Relaxed structures from a DFT study of these cases:
- F in place of one Pd atom 1.9 Å below the Pd(100) surface
- F in place of one Pd atom 3.9 Å below the Pd(100) surface

They can include metastable forms, forms that only their symmetry keeps from distorting, and reference structures, such as a clean host or a free molecule. Many lattices were held, and may come from another functional. Learned potentials proposed many of the starting structures, and made any amorphous part.

A slab (1 F and 47 Pd atoms), relaxed in rev-vdW-DF2 with the first 16 atoms held:
48
Lattice="7.8173 0 0 0 7.8173 0 0 0 23.3" pbc="T T F"
Pd 0 0 5.5
Pd 3.909 0 5.5
Pd 1.954 1.954 5.5
Pd 5.863 1.954 5.5
Pd 0 3.909 5.5
Pd 3.909 3.909 5.5
Pd 1.954 5.863 5.5
Pd 5.863 5.863 5.5
Pd 1.954 0 7.454
Pd 5.863 0 7.454
Pd 0 1.954 7.454
Pd 3.909 1.954 7.454
Pd 1.954 3.909 7.454
Pd 5.863 3.909 7.454
Pd 0 5.863 7.454
Pd 3.909 5.863 7.454
Pd 3.907 0 9.4
Pd 7.816 0 9.395
Pd 1.954 1.952 9.397
Pd 5.864 1.956 9.405
Pd 0.004 3.909 9.407
Pd 3.908 3.909 9.403
Pd 1.954 5.866 9.397
Pd 5.864 5.861 9.405
Pd 5.859 0 11.344
Pd 1.949 3.909 11.349
Pd 5.873 3.909 11.35
Pd 1.961 0 11.364
Pd 0.015 1.95 11.366
Pd 3.896 1.945 11.356
Pd 0.015 5.868 11.366
Pd 3.896 5.873 11.356
Pd 0.022 0 13.305
Pd 1.964 1.917 13.342
Pd 5.859 1.953 13.271
Pd 0.023 3.908 13.328
Pd 3.895 3.909 13.253
Pd 1.964 5.902 13.343
Pd 5.86 5.864 13.271
Pd 3.882 0 13.367
Pd 5.778 0 15.216
Pd 3.942 2.03 15.211
Pd 7.81 1.979 15.217
Pd 1.974 3.91 15.236
Pd 5.861 3.909 15.222
Pd 3.942 5.789 15.211
Pd 7.808 5.84 15.218
F 7.592 0.014 16.442

A slab (1 F and 47 Pd atoms), relaxed in rev-vdW-DF2 with the first 16 atoms held:
48
Lattice="7.8173 0 0 0 7.8173 0 0 0 23.3" pbc="T T F"
Pd 0 0 5.5
Pd 3.909 0 5.5
Pd 1.954 1.954 5.5
Pd 5.863 1.954 5.5
Pd 0 3.909 5.5
Pd 3.909 3.909 5.5
Pd 1.954 5.863 5.5
Pd 5.863 5.863 5.5
Pd 1.954 0 7.454
Pd 5.863 0 7.454
Pd 0 1.954 7.454
Pd 3.909 1.954 7.454
Pd 1.954 3.909 7.454
Pd 5.863 3.909 7.454
Pd 0 5.863 7.454
Pd 3.909 5.863 7.454
Pd 0.002 0 9.399
Pd 3.909 0 9.395
Pd 1.955 1.951 9.398
Pd 5.862 1.955 9.404
Pd 0.001 3.909 9.402
Pd 3.906 3.909 9.406
Pd 1.955 5.866 9.398
Pd 5.862 5.862 9.404
Pd 5.867 0 11.343
Pd 1.961 3.909 11.348
Pd 5.854 3.909 11.347
Pd 1.948 0 11.366
Pd 0.013 1.944 11.355
Pd 3.894 1.948 11.365
Pd 0.013 5.874 11.355
Pd 3.894 5.869 11.365
Pd 3.887 0.001 13.305
Pd 1.945 1.916 13.34
Pd 5.867 1.954 13.267
Pd 0.014 3.909 13.252
Pd 3.888 3.909 13.324
Pd 1.946 5.901 13.339
Pd 5.866 5.864 13.267
Pd 0.025 0 13.367
Pd 5.943 0.001 15.212
Pd 3.92 1.982 15.215
Pd 7.786 2.029 15.211
Pd 1.939 3.909 15.229
Pd 5.867 3.909 15.217
Pd 3.919 5.836 15.215
Pd 7.786 5.79 15.21
F 4.12 7.813 16.429

A slab (1 F and 47 Pd atoms), relaxed in rev-vdW-DF2 with the first 16 atoms held:
48
Lattice="7.8173 0 0 0 7.8173 0 0 0 23.3" pbc="T T F"
Pd 0 0 5.5
Pd 3.909 0 5.5
Pd 1.954 1.954 5.5
Pd 5.863 1.954 5.5
Pd 0 3.909 5.5
Pd 3.909 3.909 5.5
Pd 1.954 5.863 5.5
Pd 5.863 5.863 5.5
Pd 1.954 0 7.454
Pd 5.863 0 7.454
Pd 0 1.954 7.454
Pd 3.909 1.954 7.454
Pd 1.954 3.909 7.454
Pd 5.863 3.909 7.454
Pd 0 5.863 7.454
Pd 3.909 5.863 7.454
Pd 0 0.001 9.399
Pd 3.909 0 9.403
Pd 1.954 1.955 9.399
Pd 5.863 1.955 9.399
Pd 0 3.909 9.403
Pd 3.909 3.909 9.395
Pd 1.954 5.863 9.398
Pd 5.863 5.863 9.399
Pd 1.956 0 11.348
Pd 5.861 0.001 11.347
Pd 0.001 1.957 11.348
Pd 0 5.862 11.347
Pd 3.909 1.963 11.356
Pd 1.963 3.909 11.355
Pd 5.855 3.909 11.356
Pd 3.909 5.855 11.355
F 7.812 0.003 13.005
Pd 3.908 0.001 13.285
Pd 1.947 1.949 13.288
Pd 5.869 1.949 13.288
Pd 0 3.91 13.285
Pd 3.908 3.909 13.322
Pd 1.947 5.87 13.287
Pd 5.869 5.87 13.288
Pd 1.915 0.001 15.165
Pd 5.899 0.001 15.167
Pd -0.001 1.919 15.168
Pd 3.908 1.931 15.225
Pd 1.929 3.91 15.226
Pd 5.886 3.909 15.225
Pd 3.908 5.888 15.226
Pd 7.816 5.902 15.166

A slab (1 F and 47 Pd atoms), relaxed in rev-vdW-DF2 with the first 16 atoms held:
48
Lattice="7.8173 0 0 0 7.8173 0 0 0 23.3" pbc="T T F"
Pd 0 0 5.5
Pd 3.909 0 5.5
Pd 1.954 1.954 5.5
Pd 5.863 1.954 5.5
Pd 0 3.909 5.5
Pd 3.909 3.909 5.5
Pd 1.954 5.863 5.5
Pd 5.863 5.863 5.5
Pd 1.954 0 7.454
Pd 5.863 0 7.454
Pd 0 1.954 7.454
Pd 3.909 1.954 7.454
Pd 1.954 3.909 7.454
Pd 5.863 3.909 7.454
Pd 0 5.863 7.454
Pd 3.909 5.863 7.454
Pd 0 0 9.385
Pd 3.909 0 9.399
Pd 1.947 1.947 9.407
Pd 5.87 1.947 9.407
Pd 0 3.909 9.399
Pd 3.909 3.909 9.405
Pd 1.947 5.87 9.407
Pd 5.871 5.871 9.407
Pd 3.909 1.938 11.343
Pd 1.938 3.909 11.343
Pd 5.879 3.909 11.343
Pd 3.909 5.879 11.343
Pd 1.913 0 11.377
Pd 5.904 0 11.377
Pd 0 1.914 11.377
Pd 0 5.904 11.377
Pd 3.909 3.909 13.245
Pd 3.908 0 13.283
Pd 1.934 1.935 13.259
Pd 5.883 1.934 13.26
Pd 0 3.909 13.284
Pd 1.934 5.883 13.26
Pd 5.883 5.883 13.259
Pd 1.971 0 15.141
Pd 5.847 0 15.142
Pd 0 1.971 15.142
Pd 0 5.847 15.141
Pd 3.909 1.966 15.179
Pd 1.966 3.909 15.179
Pd 5.851 3.909 15.179
Pd 3.909 5.852 15.179
F 0.003 0 16.423

A slab (1 F and 47 Pd atoms), relaxed in rev-vdW-DF2 with the first 16 atoms held:
48
Lattice="7.8173 0 0 0 7.8173 0 0 0 23.3" pbc="T T F"
Pd 0 0 5.5
Pd 3.909 0 5.5
Pd 1.954 1.954 5.5
Pd 5.863 1.954 5.5
Pd 0 3.909 5.5
Pd 3.909 3.909 5.5
Pd 1.954 5.863 5.5
Pd 5.863 5.863 5.5
Pd 1.954 0 7.454
Pd 5.863 0 7.454
Pd 0 1.954 7.454
Pd 3.909 1.954 7.454
Pd 1.954 3.909 7.454
Pd 5.863 3.909 7.454
Pd 0 5.863 7.454
Pd 3.909 5.863 7.454
Pd 0.009 0 9.402
Pd 3.903 0 9.401
Pd 1.955 1.945 9.402
Pd 5.864 1.952 9.396
Pd 0.004 3.909 9.396
Pd 3.905 3.909 9.397
Pd 1.955 5.871 9.4
Pd 5.864 5.867 9.397
F 1.968 7.809 11.245
Pd 5.865 0 11.345
Pd 0.009 1.948 11.338
Pd 3.902 1.947 11.338
Pd 1.955 3.908 11.344
Pd 5.863 3.911 11.335
Pd 0.011 5.871 11.339
Pd 3.9 5.872 11.339
Pd 0.031 0.001 13.257
Pd 3.88 0.001 13.259
Pd 1.955 1.928 13.258
Pd 5.864 1.949 13.268
Pd 0.007 3.909 13.271
Pd 3.903 3.909 13.27
Pd 1.955 5.888 13.261
Pd 5.864 5.871 13.269
Pd 1.955 0.002 15.21
Pd 5.863 -0.001 15.195
Pd 0.001 1.952 15.188
Pd 3.908 1.953 15.188
Pd 1.955 3.907 15.199
Pd 5.863 3.91 15.188
Pd 0.003 5.866 15.189
Pd 3.907 5.865 15.188
